Relaxed surfaces of Hf3ZrO8 (P1)

Miller indices refer to the conventional cell with roughly a = 5.1 Å, b = 5.1 Å, c = 5.3 Å, alpha = 90.1°, beta = 90.0°, gamma = 90.2°. A slab's termination, or an adsorbate's site, needn't be the most stable one. Unless it was free, the lattice is the bulk crystal's, which may come from another functional.

A (10-1) slab (15 Hf, 40 O and 5 Zr atoms), relaxed in r2SCAN+rVV10 with the first 24 atoms held:
60
Lattice="5.054 0 0 -0.0198 7.2629 0 0 0 31.7289" pbc="T T F"
O 0.698 5.425 12.433
Hf 0.003 3.476 12.954
Zr -0.003 7.222 13.081
O 3.793 1.809 13.227
O 1.273 1.686 13.342
O 3.233 4.554 13.307
O 0.694 4.049 14.771
O 3.781 6.898 14.758
O 1.263 6.77 14.873
Hf 2.538 1.34 15.004
Hf 2.526 5.096 15.133
O 3.205 3.15 15.636
O 0.706 1.643 16.062
Hf -0.009 6.957 16.583
Zr 0.005 3.44 16.71
O 3.24 0.772 16.936
O 3.781 5.29 16.856
O 1.261 5.167 16.971
O 0.702 0.267 18.4
O 3.789 3.117 18.387
O 1.271 2.988 18.502
Hf 2.526 4.821 18.633
Hf 2.534 1.314 18.762
O 3.193 6.631 19.265
O 3.74 7.187 7.525
O 0.871 4.343 7.554
O 1.304 7.097 7.71
Hf 2.566 1.508 7.962
Hf 2.461 5.439 8.002
O 3.352 3.427 8.053
O 0.763 1.918 8.835
Zr 0.029 3.757 9.296
Hf -0.001 7.22 9.271
O 3.796 5.546 9.626
O 3.295 1.126 9.724
O 1.3 5.488 9.736
O 0.712 0.556 11.134
O 3.788 3.401 11.109
O 1.272 3.299 11.248
Hf 2.551 5.098 11.408
Hf 2.515 1.639 11.554
O 3.2 6.936 12.008
O 0.696 5.12 19.694
Hf 5.031 3.153 20.169
Zr 0.011 6.945 20.308
O 3.789 1.499 20.473
O 1.265 1.397 20.626
O 3.233 4.264 20.571
O 0.731 3.681 21.996
O 3.798 6.584 21.994
O 1.262 6.51 22.105
Hf 2.551 1.029 22.415
Hf 2.511 4.825 22.438
O 3.256 2.878 22.845
O 0.869 1.355 23.637
Hf 4.965 6.622 23.715
Zr 0 3.263 23.779
O 3.8 4.969 24.006
O 3.45 0.518 24.167
O 1.186 4.857 24.203
